Relaxed surfaces of Pd2Te (Pnma)

Miller indices refer to the conventional cell with roughly a = 8.9 Å, b = 3.9 Å, c = 6.7 Å. A slab's termination, or an adsorbate's site, needn't be the most stable one. Unless it was free, the lattice is the bulk crystal's, which may come from another functional.

A (210) slab (24 Pd and 12 Te atoms), relaxed in RPBE with the first 16 atoms held:
36
Lattice="6.715 0 0 0 12.0128 0 0 0 23.2645" pbc="T T F"
Pd 3.298 5.666 10.117
Pd 0.06 11.673 10.117
Pd 3.417 2.725 10.171
Pd 6.655 8.731 10.171
Pd 1.054 4.049 11.33
Pd 2.304 10.055 11.33
Te 1.589 1.308 11.56
Te 1.768 7.315 11.56
Te 5.126 4.477 11.705
Te 4.947 10.483 11.705
Pd 5.661 1.736 11.935
Pd 4.411 7.743 11.935
Pd 3.417 0.119 13.148
Pd 3.298 3.06 13.094
Pd 6.655 6.125 13.148
Pd 0.06 9.067 13.094
Te 2.068 4.182 8.197
Te 1.29 10.188 8.197
Te 4.99 1.171 8.529
Te 5.083 7.178 8.529
Pd 5.463 4.269 8.913
Pd 4.61 10.276 8.913
Pd 0.625 2.233 9.115
Pd 2.733 8.24 9.115
Pd 2.644 0.174 9.167
Pd 0.714 6.18 9.167
Pd 6.09 3.552 14.15
Pd 4.071 5.611 14.097
Pd 3.982 9.559 14.15
Pd 6.001 11.618 14.097
Pd 1.252 1.516 14.351
Pd 2.105 7.522 14.351
Te 1.725 4.614 14.735
Te 1.632 10.62 14.735
Te 4.647 1.604 15.068
Te 5.425 7.61 15.068

A (210) slab with H added as an adsorbate (1 H, 24 Pd and 12 Te atoms), relaxed in RPBE with the first 22 atoms held:
37
Lattice="6.715 0 0 0 12.0128 0 0 0 23.2645" pbc="T T F"
Te 2.068 4.182 6.947
Te 1.29 10.188 6.947
Te 4.99 1.171 7.279
Te 5.083 7.178 7.279
Pd 5.463 4.269 7.663
Pd 4.61 10.276 7.663
Pd 2.644 0.174 7.917
Pd 0.625 2.233 7.865
Pd 0.714 6.18 7.917
Pd 2.733 8.24 7.865
Pd 3.417 2.725 8.921
Pd 3.298 5.666 8.867
Pd 6.655 8.731 8.921
Pd 0.06 11.673 8.867
Pd 1.054 4.049 10.08
Pd 2.304 10.055 10.08
Te 1.589 1.308 10.31
Te 1.768 7.315 10.31
Te 5.126 4.477 10.455
Te 4.947 10.483 10.455
Pd 5.661 1.736 10.685
Pd 4.411 7.743 10.685
Pd 3.335 0.149 11.925
Pd 0.004 6.183 11.915
Pd 3.264 3.036 11.962
Pd 0.057 9.086 12
Pd 4.109 5.585 12.789
Pd 6.157 3.588 12.866
Pd 3.937 9.585 12.949
Pd 5.878 11.646 12.986
Pd 1.153 1.462 13.097
Pd 2.183 7.503 13.094
Te 1.745 4.702 13.536
Te 1.587 10.7 13.56
Te 4.662 1.734 13.887
Te 5.35 7.575 13.855
H 4.872 10.631 13.919

A (001) slab (16 Pd and 8 Te atoms), relaxed in RPBE with the first 14 atoms held:
24
Lattice="3.9562 0 0 0 9.0389 0 0 0 27.5901" pbc="T T F"
Pd 2.967 7.95 10.378
Pd 0.989 1.089 10.498
Pd 2.967 5.19 11.491
Te 0.989 3.28 12.027
Te 0.989 7.799 12.206
Pd 2.967 0.671 12.741
Pd 0.989 5.608 13.735
Pd 2.967 3.431 13.855
Pd 0.989 8.368 14.849
Te 2.967 1.24 15.384
Te 2.967 5.759 15.563
Pd 0.989 3.849 16.099
Pd 2.967 7.95 17.093
Pd 0.989 1.089 17.213
Te 2.967 5.963 8.027
Te 2.967 0.795 8.392
Pd 0.989 7.918 8.388
Pd 0.989 5.142 9.55
Pd 2.967 3.084 9.65
Pd 0.989 5.955 17.94
Pd 2.967 3.897 18.041
Pd 2.967 1.121 19.202
Te 0.989 8.244 19.198
Te 0.989 3.076 19.563

A (001) slab (16 Pd and 8 Te atoms), relaxed in RPBE with the first 17 atoms held:
24
Lattice="3.9562 0 0 0 9.0389 0 0 0 27.5901" pbc="T T F"
Te 2.967 5.963 6.777
Te 2.967 0.795 7.142
Pd 0.989 7.918 7.138
Pd 0.989 5.142 8.3
Pd 2.967 3.084 8.4
Pd 2.967 7.95 9.128
Pd 0.989 1.089 9.248
Pd 2.967 5.19 10.241
Te 0.989 3.28 10.777
Te 0.989 7.799 10.956
Pd 2.967 0.671 11.491
Pd 0.989 5.608 12.485
Pd 2.967 3.431 12.605
Pd 0.989 8.368 13.599
Te 2.967 1.24 14.134
Te 2.967 5.759 14.313
Pd 0.989 3.849 14.849
Pd 0.989 1.216 15.925
Pd 2.967 7.917 15.916
Pd 2.967 3.878 16.779
Pd 0.989 5.918 16.755
Pd 2.967 1.139 17.924
Te 0.989 8.268 17.918
Te 0.989 3.105 18.324

A (001) slab with H added as an adsorbate (1 H, 32 Pd and 16 Te atoms), relaxed in RPBE with the first 34 atoms held:
49
Lattice="7.9123 0 0 0 9.0389 0 0 0 27.5901" pbc="T T F"
Te 2.967 5.963 6.777
Te 6.923 5.963 6.777
Te 2.967 0.795 7.142
Te 6.923 0.795 7.142
Pd 0.989 7.918 7.138
Pd 4.945 7.918 7.138
Pd 0.989 5.142 8.3
Pd 4.945 5.142 8.3
Pd 2.967 3.084 8.4
Pd 6.923 3.084 8.4
Pd 2.967 7.95 9.128
Pd 6.923 7.95 9.128
Pd 0.989 1.089 9.248
Pd 4.945 1.089 9.248
Pd 2.967 5.19 10.241
Pd 6.923 5.19 10.241
Te 0.989 3.28 10.777
Te 4.945 3.28 10.777
Te 0.989 7.799 10.956
Te 4.945 7.799 10.956
Pd 2.967 0.671 11.491
Pd 6.923 0.671 11.491
Pd 0.989 5.608 12.485
Pd 4.945 5.608 12.485
Pd 2.967 3.431 12.605
Pd 6.923 3.431 12.605
Pd 0.989 8.368 13.599
Pd 4.945 8.368 13.599
Te 2.967 1.24 14.134
Te 6.923 1.24 14.134
Te 2.967 5.759 14.313
Te 6.923 5.759 14.313
Pd 0.989 3.849 14.849
Pd 4.945 3.849 14.849
Pd 2.967 7.963 15.85
Pd 1 1.192 15.951
Pd 4.935 1.192 15.951
Pd 6.923 7.706 16.119
Pd 2.967 3.471 16.797
Pd 6.923 4.308 16.773
Pd 1.377 5.828 16.908
Pd 4.558 5.828 16.908
H 2.967 5.258 17.443
Pd 6.923 0.952 17.946
Pd 2.967 0.954 17.993
Te 1.01 8.176 18.014
Te 4.924 8.176 18.014
Te 0.81 3.009 18.233
Te 5.125 3.009 18.233

A (001) slab with H added as an adsorbate (1 H, 32 Pd and 16 Te atoms), relaxed in RPBE with the first 34 atoms held:
49
Lattice="7.9123 0 0 0 9.0389 0 0 0 27.5901" pbc="T T F"
Te 2.967 5.963 6.777
Te 6.923 5.963 6.777
Te 2.967 0.795 7.142
Te 6.923 0.795 7.142
Pd 0.989 7.918 7.138
Pd 4.945 7.918 7.138
Pd 0.989 5.142 8.3
Pd 4.945 5.142 8.3
Pd 2.967 3.084 8.4
Pd 6.923 3.084 8.4
Pd 2.967 7.95 9.128
Pd 6.923 7.95 9.128
Pd 0.989 1.089 9.248
Pd 4.945 1.089 9.248
Pd 2.967 5.19 10.241
Pd 6.923 5.19 10.241
Te 0.989 3.28 10.777
Te 4.945 3.28 10.777
Te 0.989 7.799 10.956
Te 4.945 7.799 10.956
Pd 2.967 0.671 11.491
Pd 6.923 0.671 11.491
Pd 0.989 5.608 12.485
Pd 4.945 5.608 12.485
Pd 2.967 3.431 12.605
Pd 6.923 3.431 12.605
Pd 0.989 8.368 13.599
Pd 4.945 8.368 13.599
Te 2.967 1.24 14.134
Te 6.923 1.24 14.134
Te 2.967 5.759 14.313
Te 6.923 5.759 14.313
Pd 0.989 3.849 14.849
Pd 4.945 3.849 14.849
Pd 0.977 1.162 15.942
Pd 4.957 1.162 15.942
Pd 6.923 7.923 15.871
Pd 2.967 7.797 16.064
Pd 6.923 3.292 16.661
Pd 2.967 4.488 16.766
Pd 0.467 5.718 17.103
Pd 5.468 5.718 17.103
Pd 2.967 1.016 17.939
Pd 6.923 0.876 18.017
H 6.923 5.809 17.986
Te 1.001 8.148 17.974
Te 4.933 8.148 17.974
Te 1.154 3.112 18.153
Te 4.781 3.112 18.153

A (001) slab with H added as an adsorbate (1 H, 32 Pd and 16 Te atoms), relaxed in RPBE with the first 34 atoms held:
49
Lattice="7.9123 0 0 0 9.0389 0 0 0 27.5901" pbc="T T F"
Te 2.967 5.963 6.777
Te 6.923 5.963 6.777
Te 2.967 0.795 7.142
Te 6.923 0.795 7.142
Pd 0.989 7.918 7.138
Pd 4.945 7.918 7.138
Pd 0.989 5.142 8.3
Pd 4.945 5.142 8.3
Pd 2.967 3.084 8.4
Pd 6.923 3.084 8.4
Pd 2.967 7.95 9.128
Pd 6.923 7.95 9.128
Pd 0.989 1.089 9.248
Pd 4.945 1.089 9.248
Pd 2.967 5.19 10.241
Pd 6.923 5.19 10.241
Te 0.989 3.28 10.777
Te 4.945 3.28 10.777
Te 0.989 7.799 10.956
Te 4.945 7.799 10.956
Pd 2.967 0.671 11.491
Pd 6.923 0.671 11.491
Pd 0.989 5.608 12.485
Pd 4.945 5.608 12.485
Pd 2.967 3.431 12.605
Pd 6.923 3.431 12.605
Pd 0.989 8.368 13.599
Pd 4.945 8.368 13.599
Te 2.967 1.24 14.134
Te 6.923 1.24 14.134
Te 2.967 5.759 14.313
Te 6.923 5.759 14.313
Pd 0.989 3.849 14.849
Pd 4.945 3.849 14.849
Pd 1.031 1.16 15.947
Pd 4.903 1.16 15.947
Pd 2.967 7.945 15.878
Pd 6.923 7.866 15.97
Pd 2.967 3.241 16.664
Pd 6.923 4.548 16.779
Pd 1.543 5.69 17.028
Pd 4.392 5.69 17.028
Pd 6.923 0.984 17.912
Te 0.998 8.103 17.881
Te 4.936 8.103 17.881
Te 0.809 3.122 18.126
Te 5.126 3.122 18.126
Pd 2.967 0.872 18.225
H 2.967 0.664 19.79

A (001) slab (32 Pd and 16 Te atoms), relaxed in RPBE with the first 34 atoms held:
48
Lattice="7.9123 0 0 0 9.0389 0 0 0 27.5901" pbc="T T F"
Te 2.967 5.963 6.777
Te 6.923 5.963 6.777
Te 2.967 0.795 7.142
Te 6.923 0.795 7.142
Pd 0.989 7.918 7.138
Pd 4.945 7.918 7.138
Pd 0.989 5.142 8.3
Pd 4.945 5.142 8.3
Pd 2.967 3.084 8.4
Pd 6.923 3.084 8.4
Pd 2.967 7.95 9.128
Pd 6.923 7.95 9.128
Pd 0.989 1.089 9.248
Pd 4.945 1.089 9.248
Pd 2.967 5.19 10.241
Pd 6.923 5.19 10.241
Te 0.989 3.28 10.777
Te 4.945 3.28 10.777
Te 0.989 7.799 10.956
Te 4.945 7.799 10.956
Pd 2.967 0.671 11.491
Pd 6.923 0.671 11.491
Pd 0.989 5.608 12.485
Pd 4.945 5.608 12.485
Pd 2.967 3.431 12.605
Pd 6.923 3.431 12.605
Pd 0.989 8.368 13.599
Pd 4.945 8.368 13.599
Te 2.967 1.24 14.134
Te 6.923 1.24 14.134
Te 2.967 5.759 14.313
Te 6.923 5.759 14.313
Pd 0.989 3.849 14.849
Pd 4.945 3.849 14.849
Pd 6.923 7.941 15.849
Pd 0.975 1.174 15.944
Pd 4.959 1.174 15.944
Pd 2.967 7.829 16.034
Pd 6.923 3.313 16.673
Pd 2.967 4.501 16.786
Pd 0.465 5.738 16.984
Pd 5.47 5.738 16.984
Pd 2.967 1.007 17.942
Te 0.983 8.111 17.939
Te 4.952 8.111 17.939
Pd 6.923 0.866 18.008
Te 1.158 3.134 18.144
Te 4.776 3.134 18.144
